Relaxed point defects in K2MgSe2 (Ibam)

Each is one defect in a periodic cell, named by the atoms that it adds and removes. Nearby atoms may have rearranged, and its site needn't be the most stable one. Unless it was free, the lattice is the bulk crystal's, which may come from another functional.

One K vacancy (K47Mg24Se48, charge -1), relaxed in r2SCAN+rVV10:
119
Lattice="10.6945 -6.5468 -9.7637 -10.6945 -6.5468 -9.7637 7.1297 13.0936 -6.5091" pbc="T T T"
Mg 7.115 -0.032 -24.398
K 9.515 1.93 -22.851
K 4.693 -1.948 -22.757
Se 5.698 1.367 -22.757
Mg 3.482 -6.66 -21.133
Mg 7.128 -0.014 -21.137
K 11.808 1.937 -19.562
Se 2.196 -5.12 -19.538
K 5.914 -4.667 -19.525
K 2.445 -1.911 -19.519
Se 5.707 -1.399 -19.504
Se 1.423 1.389 -19.521
Se 8.554 1.376 -19.511
K 4.715 1.932 -19.53
Mg 3.478 -6.666 -17.943
Mg 0.003 -0.017 -17.9
Mg 7.134 -0.014 -17.878
K -0.969 -8.465 -16.571
Se -2.137 -5.178 -16.301
Se 4.957 -5.183 -16.305
K 1.174 -4.653 -16.291
K -2.431 -1.941 -16.286
K 4.69 -1.94 -16.268
Se 1.42 -1.392 -16.258
Se 8.555 -1.403 -16.25
Se -1.426 1.381 -16.282
Se 5.717 1.385 -16.257
Se 12.843 1.401 -16.317
K 2.438 1.913 -16.275
K 9.566 1.902 -16.253
K -1.135 4.634 -16.266
K 6.002 4.631 -16.297
K 13.128 4.631 -16.26
Se 16.374 5.12 -16.256
Se 2.135 5.164 -16.298
Se 9.277 5.154 -16.262
Se 2.195 -7.964 -16.168
K 8.226 -4.633 -16.248
Mg -3.551 -6.572 -14.673
Mg 3.553 6.562 -14.679
Mg 3.593 -6.535 -14.62
Mg -0.015 0 -14.642
Mg 7.14 -0.035 -14.619
Mg 10.701 6.546 -14.635
Se 12.888 -1.415 -13.138
Se 4.986 5.169 -13.052
K -6.018 -8.45 -13.031
K 1.131 -8.467 -13.035
Se -2.129 -7.929 -13.034
Se 5.024 -7.915 -12.982
Se -4.995 -5.165 -13.042
Se 9.264 -5.169 -13.002
Se 2.154 -5.145 -12.989
K -1.118 -4.638 -13.046
K 6.014 -4.597 -13.005
K -4.726 -1.92 -13.027
K 2.404 -1.913 -13.007
Se -1.437 -1.392 -13.018
Se 5.627 -1.362 -13.032
Se -5.736 1.36 -13.006
Se 1.395 1.399 -13.013
Se 8.549 1.368 -12.994
K -2.479 1.896 -13.004
K 4.663 1.931 -13.036
K 11.861 1.893 -13.017
K 1.113 4.642 -13.036
K 8.262 4.61 -13.016
Se -2.152 5.13 -12.996
Se 12.122 5.152 -13.014
Se 2.122 7.935 -13.049
Se 9.268 7.927 -13.005
K 6 8.469 -13.038
K 13.141 8.49 -13.016
K 9.731 -1.914 -12.715
Mg -3.569 -6.535 -11.417
Mg 3.579 -6.54 -11.373
Mg -0.024 0.002 -11.383
Mg 7.048 0.018 -11.39
Mg 10.702 6.533 -11.384
Mg 3.556 6.551 -11.425
Se -2.129 -5.161 -9.787
K -6.093 -4.59 -9.78
K 1.134 -4.635 -9.761
K -2.432 -1.93 -9.762
K 4.693 -1.927 -9.762
Se -5.64 -1.389 -9.775
Se 1.397 -1.392 -9.755
Se 8.369 -1.407 -9.765
Se -1.448 1.383 -9.753
Se 5.618 1.422 -9.768
K 9.639 1.787 -9.77
K 2.389 1.927 -9.753
K -1.142 4.617 -9.751
K 6.016 4.63 -9.79
Se 9.302 5.111 -9.764
Se 2.128 5.17 -9.794
Se 4.995 7.934 -9.808
K 8.262 8.446 -9.761
Se -9.325 -5.183 -9.746
Se 5.002 -5.159 -9.739
K 8.323 -4.62 -9.746
Mg 3.566 6.552 -8.174
Mg -0.025 0 -8.122
Mg 7.05 0.026 -8.141
Se 5.023 5.18 -6.569
K -4.724 -1.909 -6.518
K 2.406 -1.916 -6.503
Se -1.44 -1.393 -6.494
Se 5.636 -1.362 -6.497
Se 1.4 1.387 -6.497
K 4.649 1.943 -6.474
K 1.108 4.638 -6.498
K 6.004 8.453 -6.514
Mg -0.012 -0.002 -4.864
Mg 3.589 6.556 -4.927
K -2.438 -1.924 -3.244
Se 1.406 -1.409 -3.248
K 2.38 1.942 -3.161
Mg -0.015 -0.026 -1.601
